Relaxed structures from a DFT study of gaseous ScBr3; name: scandium tribromide

They can include metastable forms and fragments. An ion may have rearranged or come apart. Learned potentials proposed many of the starting structures.

The cation of ScBr3 (3 Br and 1 Sc atoms, charge +1, doublet), relaxed in ωB97X-D3(BJ):
4
pbc="F F F"
Sc -0.056 -0.789 -0.011
Br -1.683 -0.752 -1.682
Br -0.158 0.822 1.862
Br 1.897 0.719 -0.169

The anion of ScBr3 (3 Br and 1 Sc atoms, charge -1, doublet), relaxed in ωB97X-D3(BJ):
4
pbc="F F F"
Sc -0.001 -0.001 0
Br -1.657 -1.024 -1.637
Br -0.738 0.586 2.36
Br 2.396 0.438 -0.723
